Relaxed surfaces of Th4Ir3 (I-43d)

Miller indices refer to the conventional cell with roughly a = 8.9 Å. A slab's termination, or an adsorbate's site, needn't be the most stable one. Unless it was free, the lattice is the bulk crystal's, which may come from another functional.

A (110) slab (12 Ir and 16 Th atoms), relaxed in r2SCAN with the first 11 atoms held:
28
Lattice="7.7138 0 0 -2.5713 7.2726 0 0 0 27.4293" pbc="T T F"
Ir 0.643 5 11.746
Th 6.144 3.234 11.837
Th 0.854 0 12.534
Th 4.711 0 12.534
Th 2.287 3.234 13.231
Ir 4.5 5 13.321
Ir -0.643 1.818 14.108
Ir 3.214 0.455 14.896
Th -0.285 5.052 14.986
Th 4.858 2.623 15.683
Th 3.572 6.259 15.683
Ir 2.02 6.002 8.023
Th 5.239 1.422 8.627
Ir 6.256 4.03 9.156
Th 1.208 3.138 9.384
Th -0.197 6.587 9.4
Th 3.855 5.369 9.906
Ir 7.407 0.759 10.169
Ir 3.311 1.85 10.754
Th 0.956 1.441 16.276
Ir 1.869 4.217 16.801
Ir 5.77 5.454 17.413
Ir 5.901 1.505 18.032
Th 1.083 7.075 18.099
Th 3.782 3.72 18.803
Th -0.227 3.82 18.819
Ir 1.812 1.825 18.957
Th 5.058 7.21 19.471

A (110) slab (24 Ir and 32 Th atoms), relaxed in r2SCAN with the first 22 atoms held:
56
Lattice="7.7138 0 0 -2.5713 14.5453 0 0 0 28.2166" pbc="T T F"
Th 3.572 0.402 11.837
Th 6.144 7.675 11.837
Th 1.001 2.831 12.534
Th 2.287 6.468 12.534
Th 3.572 10.104 12.534
Th 4.858 13.74 12.534
Th 4.858 4.039 13.231
Th -0.285 11.311 13.231
Ir 5.785 1.364 13.321
Ir 0.643 8.636 13.321
Ir 1.928 0 14.108
Ir 4.5 7.273 14.108
Ir 1.928 4.091 14.896
Ir 4.5 11.363 14.896
Th -0.285 5.857 14.986
Th 2.287 13.13 14.986
Th 3.425 1.818 15.683
Th 7.282 1.818 15.683
Th 2.139 9.091 15.683
Th 5.996 9.091 15.683
Th 3.572 5.857 16.38
Th -1.57 13.13 16.38
Ir -0.133 3.423 8.018
Th 2.157 1.863 8.606
Th 5.048 9.119 8.703
Ir -0.711 7.316 9.171
Ir 1.705 14.504 9.151
Th 1.221 5.244 9.426
Th 5.116 5.187 9.41
Th -0.206 12.419 9.393
Th 3.692 12.604 9.408
Th 6.312 1.916 9.884
Ir 3.378 7.502 10.141
Th 1.163 9.228 10.065
Ir 0.768 0.099 10.178
Ir 3.295 3.49 10.699
Ir 5.761 10.836 10.811
Ir 1.885 12.155 11.496
Ir -0.583 5.004 11.727
Ir 5.79 4.061 16.515
Ir 0.79 11.363 16.747
Ir 0.624 7.287 17.462
Ir 3.36 14.461 17.474
Ir 2.147 1.077 17.984
Ir 4.65 8.502 18.084
Th 3.781 11.16 18.14
Th 1.157 3.754 18.312
Th 4.974 2.488 18.787
Th 6.237 6.072 18.829
Th -0.342 9.798 18.808
Th 1.188 13.42 18.819
Ir 3.641 5.006 19.075
Ir -1.439 12.299 19.06
Th 2.558 7.442 19.495
Th 0.085 0.388 19.63
Ir 7.12 3.067 20.25

A (211) slab (18 Ir and 24 Th atoms), relaxed in r2SCAN with the first 14 atoms held:
42
Lattice="7.7138 0 0 0 12.5966 0 0 0 25.9181" pbc="T T F"
Th 4.858 8.75 11.446
Th 1.001 10.144 11.446
Th 2.139 3.149 11.849
Th 5.996 3.149 11.849
Ir 0.643 0.787 12.303
Ir 4.5 5.511 12.303
Ir 7.071 8.66 13.212
Ir 3.214 10.235 13.212
Th 2.287 6.995 13.264
Th 6.144 11.9 13.264
Ir 4.5 1.575 13.667
Ir 0.643 4.724 13.667
Th 2.287 0 14.472
Th 6.144 6.298 14.472
Th 2.634 1.942 7.931
Th 6.491 4.357 7.931
Th 7.558 9.059 8.25
Th 3.701 9.836 8.25
Ir 5.72 7.056 8.824
Ir 1.863 11.838 8.824
Ir 4.691 2.609 9.431
Ir 0.834 3.689 9.431
Th 7.273 0.73 9.526
Th 3.416 5.568 9.526
Ir 2.041 8.088 9.833
Ir 5.898 10.807 9.833
Th 7.582 6.315 10.787
Th 3.725 12.579 10.787
Th 7.449 2.366 15.007
Th 3.592 3.932 15.007
Th 4.686 9.404 15.685
Th 0.829 9.49 15.685
Ir 3.004 6.947 16.015
Ir 6.861 11.948 16.015
Ir 2.078 2.46 16.793
Ir 5.935 3.839 16.793
Th 4.664 0.974 16.892
Th 0.807 5.324 16.892
Ir 6.77 7.588 16.906
Ir 2.914 11.307 16.906
Th 0.913 0.269 17.866
Th 4.77 6.029 17.866

A (321) slab (30 Ir and 40 Th atoms), relaxed in r2SCAN with the first 23 atoms held:
70
Lattice="7.7138 0 0 -2.5713 19.2416 0 0 0 27.4203" pbc="T T F"
Ir 7.071 0.172 11.976
Th 2.287 17.715 12.469
Ir 3.214 3.264 12.571
Th 4.858 5.571 12.605
Ir 1.928 7.216 12.869
Ir 3.214 12.026 12.869
Th 0.854 14.431 12.869
Th 4.711 14.431 12.869
Ir 5.785 8.762 13.166
Th 2.287 0.766 13.532
Th 1.001 10.387 13.532
Th 1.001 4.658 13.659
Th 6.144 2.135 13.795
Ir -0.643 16.665 13.761
Ir -0.643 12.541 14.356
Th 4.858 10.843 14.849
Ir 3.214 15.634 14.952
Th 4.858 17.941 14.986
Ir 4.5 0.344 15.249
Ir 5.785 5.154 15.249
Th -0.432 7.559 15.249
Th 3.425 7.559 15.249
Ir 0.643 1.89 15.547
Th 2.065 0.572 7.818
Th 2.677 8.865 8.05
Th 6.444 9.343 8.172
Ir 7.072 1.826 8.316
Ir -1.482 17.25 8.44
Ir 2.873 3.167 8.546
Ir 0.516 7.186 8.525
Th 6.213 5.063 8.662
Th 5.075 14.581 8.82
Th 1.049 16.034 9.013
Th 3.748 18.575 9.006
Ir 4.406 10.901 9.113
Ir 4.693 7.3 9.439
Th 2.382 5.525 9.894
Ir 0.796 9.96 10.05
Ir 0.842 18.724 10.068
Th 2.173 12.413 10.175
Th 4.63 2.141 10.36
Ir -0.582 14.189 10.493
Th 0.812 2.228 10.563
Ir 3.176 15.468 10.652
Th -0.295 7.598 11.226
Th -1.491 11.558 11.169
Th -1.536 17.27 11.233
Ir 7.038 4.455 11.298
Th 3.604 9.054 11.457
Th 3.593 3.437 15.939
Th 2.3 13.045 15.888
Th 1.025 16.949 15.945
Th -1.565 14.532 16.141
Ir 1.754 9.789 16.418
Ir 2.021 5.795 16.864
Th -0.182 4.038 17.179
Ir 5.808 8.715 17.445
Th 2.147 0.451 17.541
Th -0.449 11.307 17.465
Th 6.005 0.69 17.597
Ir 4.669 12.709 17.589
Ir -2.153 17.435 17.699
Ir 0.804 14.221 17.864
Th 4.771 6.144 18.113
Th 3.393 15.655 18.214
Ir 5.053 3.263 18.281
Th 0.856 7.798 18.326
Th 3.702 10.315 18.332
Ir 1.625 17.924 18.568
Th -0.325 16.201 19.303

A (310) slab (24 Ir and 32 Th atoms), relaxed in r2SCAN with the first 24 atoms held:
56
Lattice="8.9071 0 0 -4.4536 14.0834 0 0 0 26.2632" pbc="T T F"
Th 3.961 3.128 10.938
Th -2.72 10.17 10.938
Ir 1.113 4.929 11.019
Th 3.961 6.73 11.1
Th 1.734 13.772 11.1
Ir 6.68 2.465 11.371
Th 0.493 7.665 11.412
Ir 4.454 13.027 11.371
Th -1.734 13.46 12.035
Ir 3.34 9.154 12.427
Th 7.173 4.848 12.82
Th 0.493 10.643 13.443
Ir 2.227 1.76 13.484
Ir 4.454 5.281 13.484
Th 1.734 4.537 13.755
Th 3.961 11.578 13.755
Ir 1.113 13.379 13.836
Th 8.414 1.097 13.916
Th 6.187 8.138 13.916
Th 4.946 2.032 14.228
Ir 0 7.394 14.188
Ir -2.227 10.915 14.188
Th 2.72 7.827 14.852
Ir -1.113 3.521 15.244
Th 4.755 7.877 7.809
Ir -0.149 2.732 8.02
Th 6.157 1.897 8.236
Ir -2.851 10.596 8.23
Th 2.144 4.761 8.284
Th -0.45 8.902 8.303
Th -0.49 12.565 8.428
Ir 2.19 13.254 8.378
Th -3.96 13.327 8.609
Ir 4.757 5.05 8.77
Ir 2.16 7.696 8.922
Th -1.374 4.979 9.197
Ir 3.054 0.83 9.453
Th 2.705 10.436 9.912
Ir -2.258 7.475 9.987
Th 0.489 2.159 10.646
Ir 0.039 10.861 10.601
Th -1.653 13.328 15.558
Th 5.033 5.064 16.177
Ir 4.361 13.87 16.415
Ir 2.616 10.032 16.502
Th -0.31 5.884 16.563
Th 1.767 12.731 16.627
Th 1.981 2.525 16.708
Ir 2.417 5.544 16.818
Ir 5.932 7.763 16.842
Th -0.23 9.518 16.751
Ir 4.579 1.319 16.895
Th 5.356 10.672 16.984
Th 7.237 1.977 17.377
Ir -0.971 11.865 17.746
Th 3.528 7.745 18.195

A (332) slab (36 Ir and 48 Th atoms), relaxed in r2SCAN with the first 32 atoms held:
84
Lattice="12.5966 0 0 0 14.7708 0 0 0 28.0649" pbc="T T F"
Th 9.447 1.414 12.347
Th 3.149 8.8 12.347
Th 2.452 0.226 12.558
Th 10.144 7.611 12.558
Th 6.298 6.191 12.659
Th 6.298 13.577 12.659
Ir 11.022 4.364 12.768
Ir 1.575 11.749 12.768
Ir 2.362 3.021 13.005
Ir 10.235 10.407 13.005
Ir 11.809 0.336 13.48
Th 5.601 2.24 13.507
Ir 0.787 7.721 13.48
Th 6.995 9.625 13.507
Th 3.149 5.443 14.246
Th 9.447 12.828 14.246
Th 8.75 4.254 14.457
Th 3.846 11.639 14.457
Th 0 2.834 14.558
Th 0 10.22 14.558
Ir 7.873 1.007 14.667
Ir 4.724 8.392 14.667
Ir 8.66 7.05 14.904
Ir 3.936 14.435 14.904
Ir 5.511 4.364 15.379
Th 11.9 6.268 15.406
Ir 7.086 11.749 15.379
Th 0.697 13.654 15.406
Th 3.149 2.086 16.145
Th 9.447 9.471 16.145
Th 10.144 0.897 16.356
Th 2.452 8.282 16.356
Th 11.911 4.031 7.974
Th 0.686 11.417 7.974
Th 2.646 0.889 8.606
Th 9.951 8.275 8.606
Th 2.038 6.866 8.739
Th 10.559 14.251 8.739
Ir 1.629 3.562 9.168
Ir 10.967 10.947 9.168
Ir 10.142 2.226 9.362
Ir 2.455 9.612 9.362
Ir 11.826 6.556 9.507
Ir 0.771 13.941 9.507
Th 7.032 1.252 9.757
Th 5.565 8.637 9.757
Th 9.314 4.768 10.465
Th 3.282 12.153 10.465
Th 4.065 3.723 10.618
Th 8.531 11.108 10.618
Ir 4.567 0.585 10.7
Ir 8.029 7.97 10.7
Th 12.54 1.9 10.813
Th 0.057 9.286 10.813
Ir 3.853 6.5 10.948
Ir 8.744 13.886 10.948
Ir 7.061 3.56 11.54
Ir 5.536 10.945 11.54
Th 0.696 5.411 11.658
Th 11.901 12.796 11.658
Th 6.328 6.887 16.401
Th 6.269 14.272 16.401
Ir 1.754 5.112 16.69
Ir 10.843 12.497 16.69
Ir 10.353 3.91 16.784
Ir 2.244 11.295 16.784
Ir 0.629 1.073 17.084
Ir 11.967 8.458 17.084
Th 7.158 2.883 17.391
Th 5.439 10.269 17.391
Th 9.462 6.343 18.023
Th 3.135 13.729 18.023
Th 0.105 3.487 18.148
Th 12.491 10.873 18.148
Th 4.102 4.804 18.262
Th 8.494 12.189 18.262
Ir 8.279 0.271 18.365
Ir 4.589 1.758 18.431
Ir 4.318 7.656 18.365
Ir 8.007 9.143 18.431
Ir 6.974 5.335 18.835
Ir 5.622 12.721 18.835
Th 6.16 0.317 19.992
Th 6.437 7.702 19.992
